Relaxed point defects in Sr6Fe2Mn2O13 (Pc)

Each is one defect in a periodic cell, named by the atoms that it adds and removes. Nearby atoms may have rearranged, and its site needn't be the most stable one. Unless it was free, the lattice is the bulk crystal's, which may come from another functional.

One interstitial O atom (Fe4Mn4O27Sr12, net moment 20 μB), relaxed in r2SCAN+U with the lattice free:
47
Lattice="0.0016 0.0066 -5.4304 0.0024 -5.426 0.0065 -20.1847 0.0092 0.0061" pbc="T T T"
O -18.306 -1.204 -5.337
O -1.898 -1.211 -5.346
O 0 -2.617 -4.155
O -3.941 -5.414 -4.122
O -16.285 -2.682 -4.122
O -10.01 -2.709 -4.121
O -3.815 -2.696 -4.107
O -16.179 -0.012 -4.148
O -10.012 0.005 -4.124
O -18.298 -4.244 -2.916
O -1.891 -4.219 -2.891
Fe -16.239 -4.078 -2.769
Sr -11.796 -4.066 -2.761
Sr -8.246 -4.064 -2.76
Mn -3.854 -4.08 -2.771
Sr -14.455 -1.365 -2.753
O -11.942 -1.352 -2.769
Mn -10.022 -1.352 -2.767
Sr -5.6 -1.364 -2.751
O -8.083 -1.349 -2.768
O -14.27 -4.032 -2.727
O -5.735 -4.018 -2.715
Sr -18.133 -1.367 -2.735
Sr -1.984 -1.369 -2.736
Fe -20.165 -3.941 -2.648
O -20.158 -2.539 -1.481
O -16.391 -2.693 -1.381
O -10.011 -2.712 -1.406
O -3.702 -2.711 -1.401
O -16.279 -0.013 -1.392
O -10.013 0.001 -1.409
O -3.827 0.001 -1.41
O -20.178 -5.241 -1.107
Sr -14.458 -4.056 -0.057
Sr -5.597 -4.053 -0.058
Fe -20.167 -1.353 -0.077
O -14.257 -1.404 -0.092
Sr -11.792 -1.36 -0.052
Sr -8.249 -1.358 -0.051
O -5.75 -1.404 -0.093
O -11.942 -4.074 -0.044
Mn -10.021 -4.072 -0.045
O -8.082 -4.073 -0.042
Sr -18.155 -4.018 -0.045
Sr -1.971 -4.017 -0.047
Fe -16.21 -1.342 -0.037
Mn -3.866 -1.34 -0.037
